Relaxed surfaces of Hg5Zr11N7 (R3m)

Miller indices refer to the conventional cell with roughly a = 3.3 Å, c = 118.7 Å. A slab's termination, or an adsorbate's site, needn't be the most stable one. Unless it was free, the lattice is the bulk crystal's, which may come from another functional.

A (0001) slab (5 Hg, 7 N and 11 Zr atoms), relaxed in r2SCAN with the first 17 atoms held:
23
Lattice="3.3203 0 0 -1.6601 2.8754 0 0 0 51.4333" pbc="T T F"
Zr 0 0 12.332
N 1.66 0.958 13.673
Zr 0 1.917 14.82
Hg 0 0 17.219
Zr 1.66 0.958 19.617
N 0 1.917 20.83
Zr 0 0 22.043
Hg 1.66 0.958 24.441
Zr 0 1.917 26.84
N 0 0 27.988
Zr 1.66 0.958 29.327
N 0 1.917 30.663
Zr 0 0 31.813
Hg 1.66 0.958 34.214
Zr 0 1.917 36.611
N 0 0 37.76
Zr 1.66 0.958 39.101
Hg 0 0 7.515
Zr 1.66 0.958 9.846
N 0 1.917 10.988
N 0 1.917 40.444
Zr 0 0 41.587
Hg 1.66 0.958 43.918
